Relaxed structures from a DFT study of gaseous RuCp(SiH3)(CO)2; name: dicarbonyl(cyclopentadienyl)(silyl)ruthenium

They can include metastable forms and fragments. An ion may have rearranged or come apart. Learned potentials proposed many of the starting structures.

The cation of RuCp(SiH3)(CO)2 (7 C, 8 H, 2 O, 1 Ru and 1 Si atoms, charge +1, doublet), relaxed in ωB97X-D3(BJ):
19
pbc="F F F"
Ru 0.106 0.682 -0.206
C 0.238 -1.274 0.855
C 1.527 -0.949 0.322
C 1.969 0.255 0.943
C 0.95 0.683 1.857
C -0.119 -0.257 1.8
H -0.331 -2.179 0.645
H 2.079 -1.536 -0.413
H 2.914 0.764 0.75
H 0.983 1.576 2.484
H -1.038 -0.225 2.385
Si -1.525 -0.758 -1.321
H -2.17 0.03 -2.396
H -0.814 -1.921 -1.899
H -2.535 -1.187 -0.327
C 0.63 0.935 -2.056
O 0.961 1.041 -3.132
C -1.451 1.836 -0.174
O -2.375 2.486 -0.119

The anion of RuCp(SiH3)(CO)2 (7 C, 8 H, 2 O, 1 Ru and 1 Si atoms, charge -1, doublet), relaxed in ωB97X-D3(BJ):
19
pbc="F F F"
Ru -0.235 0.508 -0.361
C 0.495 -1.153 1.301
C 1.72 -0.915 0.59
C 2.132 0.41 0.859
C 1.151 1.019 1.701
C 0.17 0.03 2.02
H -0.059 -2.092 1.326
H 2.223 -1.628 -0.065
H 2.99 0.916 0.413
H 1.183 2.037 2.092
H -0.698 0.169 2.665
Si -1.565 -1.043 -1.44
H -2.35 -0.579 -2.635
H -0.788 -2.222 -1.97
H -2.616 -1.706 -0.582
C 0.362 1.053 -2.063
O 0.341 1.501 -3.146
C -1.752 1.511 -0.323
O -2.705 2.182 -0.383

The neutral form of Ru(SiH3)(CO)2 (2 C, 3 H, 2 O, 1 Ru and 1 Si atoms, doublet), relaxed in ωB97X-D3(BJ):
9
pbc="F F F"
Ru -0.157 0.408 1.312
Si 0.109 -0.274 -0.898
H 1.222 -1.243 -1.111
H -1.103 -0.912 -1.489
H 0.417 0.908 -1.76
C -2 0.637 0.769
O -3.059 0.733 0.365
C 1.733 0.006 1.419
O 2.838 -0.263 1.394

The cation of Ru(SiH3)(CO)2 (2 C, 3 H, 2 O, 1 Ru and 1 Si atoms, charge +1, singlet), relaxed in ωB97X-D3(BJ):
9
pbc="F F F"
Ru -0.099 0.667 0.789
Si 0.36 -0.344 -1.07
H 1.533 -1.218 -1.284
H -0.734 -0.743 0.941
H -0.536 -0.385 -2.246
C -1.8 1.239 -0.034
O -2.772 1.497 -0.534
C 1.56 -0.106 1.527
O 2.489 -0.608 1.911

The anion of Ru(SiH3)(CO)2 (2 C, 3 H, 2 O, 1 Ru and 1 Si atoms, charge -1, singlet), relaxed in ωB97X-D3(BJ):
9
pbc="F F F"
Ru 0.02 1.115 0.843
Si 0.187 -0.088 -1.081
H 1.236 -1.162 -1.195
H -1.03 -0.79 -1.624
H 0.556 0.858 -2.21
C -1.754 0.617 0.882
O -2.775 0.06 1.002
C 1.431 0.11 1.471
O 2.128 -0.72 1.912
